Relaxed point defects in ScWN3 (R3c)

Each is one defect in a periodic cell, named by the atoms that it adds and removes. Nearby atoms may have rearranged, and its site needn't be the most stable one. Unless it was free, the lattice is the bulk crystal's, which may come from another functional.

One interstitial He atom (HeN36Sc12W12), relaxed in r2SCAN with the lattice free:
61
Lattice="2.699 1.7416 -9.5374 -2.7063 -10.8826 9.7481 -10.7542 2.8226 9.4417" pbc="T T T"
N 1.046 1.971 -7.857
W -0.034 -0.018 -3.928
N -1.686 -0.171 -3.14
Sc -2.762 1.53 -2.372
Sc -0.075 -3.054 -2.281
W -2.693 -1.612 -1.616
W -5.385 2.971 -1.647
W -0.008 -6.166 -1.439
N -1.041 -1.755 -0.782
N -3.308 0.096 -0.789
N -0.636 -4.476 -0.675
Sc -8.02 4.502 -0.072
Sc -5.335 -0.05 0.031
Sc -2.664 -4.628 0.133
He -2.691 -1.523 0.735
N -7.479 3.084 1.521
N -4.36 1.243 1.569
N -2.098 -6.041 1.728
N -1.667 -3.337 1.709
N -4.8 -1.493 1.659
N -7.039 0.178 1.659
N -4.355 -4.382 1.751
Sc -2.757 -1.639 2.593
W -5.398 -0.189 3.164
W -2.694 -4.774 3.265
N -6.017 1.511 3.927
N -3.755 -0.331 4.012
N -9.115 3.177 3.981
N -3.323 -3.081 4.07
N -6.443 -1.396 4.062
N -3.747 -5.986 4.153
Sc -5.349 -3.214 4.827
Sc -8.03 1.353 4.752
Sc -2.66 -7.786 4.96
W -8.103 -1.758 5.581
W -5.419 -6.344 5.664
N -7.473 -0.073 6.346
N -4.781 -4.641 6.416
N -9.74 -1.925 6.404
N -9.732 1.585 6.389
N -7.058 -6.484 6.488
N -7.043 -2.981 6.459
N -2.111 -9.215 6.565
N -4.365 -7.541 6.576
Sc -8.137 -4.798 7.267
N -6.456 -4.572 8.814
N -9.114 -3.492 8.816
N -9.112 0.006 8.786
N -6.432 -8.051 8.904
N -8.719 -6.23 8.862
N -3.753 -9.118 8.993
W -10.804 -0.357 10.302
W -8.107 -4.905 10.397
W -5.426 -9.489 10.494
N -9.744 -5.073 11.219
Sc -10.841 -3.384 11.973
Sc -8.161 -7.945 12.066
W -10.777 -6.491 12.813
N -11.807 -2.091 13.535
N -9.121 -6.646 13.609
N -11.394 -4.807 13.585

One interstitial H atom (HN48Sc16W16), relaxed in r2SCAN with the lattice free:
81
Lattice="5.4019 9.1739 -0.2312 5.3357 -9.1348 0.1716 -5.327 -2.8642 -9.3718" pbc="T T T"
Sc 0.108 -2.895 -9.388
Sc -2.6 -7.448 -9.279
W 0.056 3.17 -8.771
W -2.662 -1.475 -8.678
W 2.706 -1.366 -8.707
W 0.023 -6.005 -8.586
N 0.693 4.85 -8.008
N 1.089 -1.568 -7.862
N -2.015 0.257 -7.896
N 3.336 0.294 -7.922
N 1.112 1.944 -7.872
N -1.617 -6.139 -7.761
N 3.741 -6.114 -7.804
N 0.676 -4.329 -7.794
N -1.579 -2.656 -7.767
N 3.819 -2.579 -7.834
N 1.075 -7.238 -7.693
N 1.059 -10.718 -7.648
Sc 2.71 4.714 -7.205
Sc 2.775 -4.326 -7.114
Sc 0.02 0.132 -7.089
Sc 5.332 0.145 -7.125
W 2.71 1.606 -6.386
W 2.701 -7.689 -6.263
W 0.038 -3.002 -6.265
W 5.426 -2.967 -6.306
H 1.253 -5.536 -6.169
N 1.742 6.002 -5.655
N 4.393 1.437 -5.599
N -1.008 1.452 -5.565
N 2.127 3.28 -5.603
N 1.96 -5.874 -5.503
N 4.355 -4.199 -5.458
N 1.724 -3.158 -5.479
N -0.565 -1.313 -5.494
N 4.788 -1.294 -5.52
N 1.672 0.38 -5.485
N -0.989 -4.22 -5.367
N 1.657 -8.828 -5.294
Sc 0.059 3.135 -4.811
Sc -2.585 -1.47 -4.663
Sc 2.757 -1.425 -4.717
Sc 5.337 3.102 -4.698
W 2.675 4.615 -4.076
W 0.019 0.017 -3.971
W 5.384 0.009 -4.001
W 2.631 -4.51 -3.908
N 3.34 6.272 -3.31
N 3.742 -0.132 -3.182
N 0.645 1.703 -3.215
N 6.009 1.698 -3.214
N 3.743 3.374 -3.179
N 3.697 -5.787 -3.088
N 6.384 -4.692 -3.086
N 3.29 -2.877 -3.117
N 1.075 -1.204 -3.071
N 6.446 -1.204 -3.104
N 3.71 -9.276 -2.986
N 1.03 -4.707 -3.049
Sc 8.036 1.596 -2.452
Sc 5.347 6.171 -2.51
Sc 2.657 1.567 -2.42
Sc 5.312 -2.987 -2.317
W 5.394 3.02 -1.674
W 2.68 -1.566 -1.59
W 8.04 -1.537 -1.611
W 5.367 -6.125 -1.517
N 4.382 7.452 -0.989
N 1.676 2.855 -0.871
N 7.069 2.873 -0.888
N 4.793 4.708 -0.919
N 4.349 -1.702 -0.792
N 2.083 0.131 -0.803
N 7.452 0.137 -0.835
N 4.355 1.8 -0.786
N 4.739 -4.443 -0.744
N 1.646 -2.777 -0.682
N 7.009 -2.768 -0.712
N 4.314 -7.342 -0.632
Sc 2.767 4.562 -0.137
Sc 0.033 -0.025 -0.001

One interstitial Cu atom (CuN48Sc16W16), relaxed in r2SCAN with the lattice free:
81
Lattice="5.3947 9.1567 -0.1921 5.3674 -9.1408 0.2097 5.3608 -2.8347 -9.4613" pbc="T T T"
Sc 8.036 1.703 -9.542
Sc 5.434 -2.868 -9.439
Sc 10.834 -2.882 -9.421
W 10.538 -6.002 -8.891
W 10.693 3.176 -8.785
W 8.09 -1.441 -8.711
W 13.451 -1.371 -8.733
N 11.643 -7.323 -7.97
N 9.041 3.016 -7.965
N 8.998 -6.106 -7.911
N 6.423 -1.567 -7.906
N 11.813 -1.575 -7.91
N 8.706 0.263 -7.932
N 11.76 1.948 -7.922
N 8.652 -8.849 -7.765
N 5.962 -4.315 -7.831
N 11.35 -4.29 -7.85
N 9.117 -2.638 -7.785
N 14.549 -2.558 -7.829
Sc 8.194 4.876 -7.223
Sc 10.753 0.084 -7.122
Sc 10.69 -9.008 -6.963
Sc 7.991 -4.435 -7.013
Cu 11.602 -5.861 -6.748
W 8.167 1.518 -6.405
W 10.779 -3.046 -6.289
W 5.423 -2.938 -6.305
W 8.074 -7.546 -6.214
N 7.472 3.235 -5.564
N 9.752 4.984 -5.613
N 7.061 -3.117 -5.487
N 12.447 -3.137 -5.48
N 4.768 -1.283 -5.534
N 10.177 -1.317 -5.518
N 7.053 0.355 -5.525
N 12.438 0.379 -5.509
N 9.762 1.405 -5.55
N 9.748 -7.656 -5.432
N 7.454 -5.87 -5.438
N 9.702 -4.229 -5.373
Sc 2.754 -1.452 -4.719
Sc 8.155 -1.446 -4.708
Sc 5.44 -5.996 -4.626
Sc 5.367 3.11 -4.573
W 8.049 4.575 -4.089
W 5.384 0.002 -3.999
W 10.759 -0.006 -3.988
W 8.075 -4.55 -3.88
N 3.73 -0.141 -3.193
N 9.123 -0.146 -3.165
N 5.986 1.658 -3.16
N 9.119 3.344 -3.232
N 6.428 4.451 -3.213
N 6.398 -4.707 -3.125
N 3.284 -2.881 -3.134
N 8.698 -2.888 -3.104
N 6.442 -1.212 -3.115
N 11.822 -1.2 -3.064
N 5.996 -7.457 -3.026
N 9.093 -5.787 -2.928
Sc 5.338 6.138 -2.459
Sc 5.313 -3.018 -2.431
Sc 8.004 1.544 -2.394
Sc 8.006 -7.6 -2.178
W 2.681 -1.579 -1.601
W 8.071 -1.572 -1.565
W 5.359 3.005 -1.612
W 5.362 -6.196 -1.53
N 4.768 4.675 -0.858
N 7.031 6.384 -0.883
N 4.663 -4.475 -0.822
N 4.38 -1.731 -0.815
N 2.101 0.106 -0.79
N 7.468 0.102 -0.792
N 9.712 1.77 -0.791
N 7.041 2.819 -0.848
N 6.999 -6.279 -0.687
N 7.001 -2.802 -0.736
N 9.722 -1.725 -0.723
N 4.329 1.762 -0.731
Sc 8.023 4.529 -0.11

One interstitial Zn atom (N48Sc16W16Zn), relaxed in r2SCAN with the lattice free:
81
Lattice="5.3002 9.2007 0.0234 5.3202 -9.2123 0.0034 -0.0312 6.1271 -9.6014" pbc="T T T"
Sc 7.933 1.501 -9.577
Sc 5.276 6.134 -9.581
Sc 7.903 10.728 -9.566
W 2.65 7.675 -8.868
W 7.897 7.672 -8.855
W 5.269 12.224 -8.857
W 5.28 3.051 -8.741
N 6.245 -1.688 -8.221
N 0.687 4.579 -8.213
N 8.88 6.258 -8.199
N 3.238 -0.007 -8.011
N 6.312 1.715 -7.956
N 3.594 2.811 -7.963
N 8.932 2.802 -7.999
N 3.639 6.348 -8.01
N 6.237 7.41 -8.02
N 3.247 9.231 -8.022
N 6.307 10.918 -8.018
N 5.903 4.617 -7.948
Zn 5.278 -3.088 -7.188
Sc 5.269 -0.077 -7.186
Sc 2.584 4.628 -7.184
Sc 7.987 4.589 -7.174
Sc 5.274 9.185 -7.193
W 7.915 1.508 -6.424
W 2.638 1.555 -6.436
W 5.306 6.106 -6.423
N 4.582 -1.515 -5.576
N 6.872 0.173 -5.619
N 4.265 1.264 -5.573
N 1.99 3.105 -5.626
N 7.335 3.066 -5.573
N 9.568 4.722 -5.557
N 4.227 4.825 -5.575
N 1.68 5.946 -5.565
N 6.962 5.876 -5.605
N 4.702 7.681 -5.604
N 6.854 9.443 -5.597
N 4.249 10.439 -5.595
Sc 5.285 3.062 -4.751
Sc 2.694 7.717 -4.819
Sc 7.856 7.702 -4.807
Sc 5.276 12.177 -4.809
W 5.288 -3.079 -4.715
W 5.242 -0.019 -4.051
W 7.985 4.543 -4.037
W 2.656 4.649 -4.048
W 5.288 9.195 -4.035
N 6.181 -4.69 -3.342
N 3.462 -3.059 -3.337
N 6.229 -1.501 -3.338
N 3.61 -0.255 -3.18
N 8.93 -0.28 -3.218
N 5.883 1.533 -3.208
N 0.588 1.563 -3.235
N 3.665 3.303 -3.219
N 8.983 3.252 -3.159
N 6.296 4.324 -3.209
N 3.257 6.164 -3.162
N 6.337 7.876 -3.216
Sc 7.911 1.482 -2.396
Sc 2.636 1.571 -2.409
Sc 5.338 6.1 -2.398
Sc 5.301 -3.075 -2.049
W 5.26 -6.136 -1.658
W 2.673 -1.5 -1.655
W 7.98 -1.59 -1.641
W 5.302 3.063 -1.648
N 2.034 0.027 -0.855
N 7.286 -0.008 -0.901
N 1.646 2.871 -0.914
N 6.936 6.31 -0.893
N 4.233 1.745 -0.827
N 9.543 1.745 -0.835
N 6.954 2.798 -0.809
N 4.682 4.627 -0.822
N 4.295 7.404 -0.833
N 4.667 -4.626 -0.724
N 6.95 -2.857 -0.709
N 4.273 -1.753 -0.717
Sc 5.286 9.208 -0.186

One interstitial Ag atom (AgN48Sc16W16), relaxed in r2SCAN with the lattice free:
81
Lattice="5.4008 9.1645 -0.2279 5.3816 -9.1502 0.2258 5.3862 -2.81 -9.5243" pbc="T T T"
Sc 8.181 1.672 -9.602
Sc 5.418 -2.814 -9.476
Sc 8.156 -7.441 -9.371
Sc 13.412 -4.303 -8.853
W 10.858 3.193 -8.871
W 8.048 -1.383 -8.762
W 13.359 -1.364 -8.795
W 10.761 -6.003 -8.68
N 9.084 3.131 -8.239
N 11.395 -4.275 -8.036
N 14.484 -2.588 -7.99
N 8.684 0.282 -8.007
N 9.124 -6.126 -7.866
N 9.099 -2.608 -7.894
N 11.771 -1.567 -7.888
N 6.407 -1.549 -7.939
N 11.801 1.955 -7.934
N 8.646 -8.834 -7.754
N 5.986 -4.297 -7.815
N 11.828 -7.186 -7.723
Sc 8.111 -4.423 -7.076
Sc 10.638 0.149 -7.14
Sc 10.666 -9.045 -6.946
Ag 8.407 4.555 -6.658
W 7.966 1.62 -6.417
W 5.488 -3.006 -6.255
W 10.91 -3.013 -6.341
W 8.059 -7.619 -6.214
N 9.694 1.465 -5.691
N 4.734 -1.326 -5.578
N 10.215 -1.315 -5.561
N 6.976 0.325 -5.576
N 9.798 -4.254 -5.539
N 7.171 -3.125 -5.525
N 12.414 0.388 -5.484
N 9.717 -7.728 -5.395
N 7.456 -5.881 -5.447
N 7.41 3.1 -5.363
N 12.408 -3.146 -5.337
N 4.662 -4.154 -5.109
Sc 8.185 -1.38 -4.924
Sc 5.357 3.115 -4.794
Sc 10.831 3.062 -4.816
Sc 2.761 -1.45 -4.67
W 8.029 -4.649 -3.969
W 5.378 0.015 -4.027
W 10.772 -0.018 -4.01
W 7.996 4.563 -3.951
N 9.055 -0.141 -3.271
N 8.781 -2.928 -3.214
N 6.456 -1.252 -3.169
N 3.716 -0.148 -3.205
N 5.983 1.635 -3.199
N 6.367 4.401 -3.158
N 6.465 -4.745 -3.055
N 11.79 -1.195 -3.06
N 9.1 3.362 -3.11
N 5.971 -7.476 -2.988
N 9.118 -5.809 -3.019
N 3.236 -2.894 -3.041
Sc 2.64 1.543 -2.396
Sc 8.016 1.508 -2.353
Sc 5.359 6.156 -2.434
Sc 5.279 -3.07 -2.313
W 8.068 -1.686 -1.983
W 5.389 3.024 -1.662
W 2.671 -1.57 -1.531
W 5.381 -6.19 -1.445
N 9.656 -1.591 -0.869
N 4.777 4.693 -0.9
N 7.06 -2.805 -0.788
N 4.342 -1.73 -0.793
N 2.064 0.109 -0.798
N 4.295 1.81 -0.799
N 9.725 1.781 -0.784
N 7.028 2.837 -0.82
N 7.006 6.379 -0.819
N 4.773 -4.468 -0.679
N 7.4 0.106 -0.739
N 7.026 -6.319 -0.629
Sc 5.333 0.003 -0.004

One interstitial Cl atom (ClN48Sc16W16), relaxed in r2SCAN with the lattice free:
81
Lattice="10.6881 0.1054 -0.239 5.2527 -9.2245 -0.1817 -5.1596 -3.2096 -9.4583" pbc="T T T"
W 2.618 -11.013 -9.117
W 8.062 -10.751 -9.116
W 5.365 -6.164 -8.977
W 0.056 -6.233 -8.883
N 8.712 -9.231 -8.288
N 6.501 -11.109 -8.193
N 3.49 -9.337 -8.217
N 1.25 -7.653 -8.183
N 6.576 -7.516 -8.204
N 6.116 -4.667 -8.175
N 1.136 -11.164 -8.087
N 3.788 -6.415 -8.099
N 0.786 -4.685 -8.14
N 3.994 -2.878 -8.136
N -1.511 -6.494 -7.951
N -1.364 -2.934 -7.965
Sc 5.547 -9.275 -7.431
Sc 2.775 -4.435 -7.448
Sc 0.033 -9.299 -7.295
Sc -2.547 -4.641 -7.151
W 2.836 -8.181 -6.908
W 8.002 -7.661 -6.698
W 5.358 -3.081 -6.574
W 0 -3.078 -6.469
N 10.088 -10.779 -5.879
N 1.735 -9.19 -5.851
N 4.465 -8.045 -5.888
N 9.79 -8.037 -5.944
Cl 1.658 -6.173 -5.95
N 7.045 -8.984 -5.85
N 4.373 -4.411 -5.791
N 7.14 -3.38 -5.783
N 4.771 -10.784 -5.717
N 7.612 -6.127 -5.738
N 1.84 -3.327 -5.697
N -0.918 -4.41 -5.636
Sc 7.978 -10.753 -5.047
Sc 5.266 -6.216 -4.992
Sc 10.206 -6.201 -5.012
Sc 8.066 -1.56 -4.972
W 10.622 -9.137 -4.358
W 5.21 -9.204 -4.239
W 2.488 -4.521 -4.182
W 7.873 -4.502 -4.217
N 3.301 -6.363 -4.09
N 11.26 -7.591 -3.561
N 9.044 -9.4 -3.486
N 5.86 -7.614 -3.424
N 9.004 -5.898 -3.37
N 8.669 -3.02 -3.435
N 6.509 -1.293 -3.39
N 3.651 -9.508 -3.335
N 0.983 -4.814 -3.253
N 6.358 -4.781 -3.279
N 3.295 -2.956 -3.286
N 1.129 -1.252 -3.213
N 3.795 -5.701 -3.005
Sc 7.905 -7.648 -2.671
Sc 10.641 -2.9 -2.659
Sc 5.321 -2.983 -2.55
Sc 2.667 -7.628 -2.494
W 10.564 -6.098 -1.924
W 7.926 -1.441 -1.861
W 2.636 -1.641 -1.798
W 5.244 -6.115 -1.722
N 12.341 -6.347 -1.155
N 12.679 -9.144 -1.128
N 9.639 -7.437 -1.118
N 9.717 -1.755 -1.069
N 7.372 -9.191 -0.999
N 7.056 -6.43 -1.044
N 10.053 -4.54 -1.04
N 6.986 -2.785 -1.046
N 4.292 -7.505 -0.923
N 1.643 -2.856 -0.907
N 4.37 -1.795 -0.938
N 4.741 -4.564 -0.848
Sc 7.915 -4.599 -0.39
Sc 13.271 -4.544 -0.355
Sc 10.643 0.022 -0.286
Sc 5.335 -0.009 -0.149
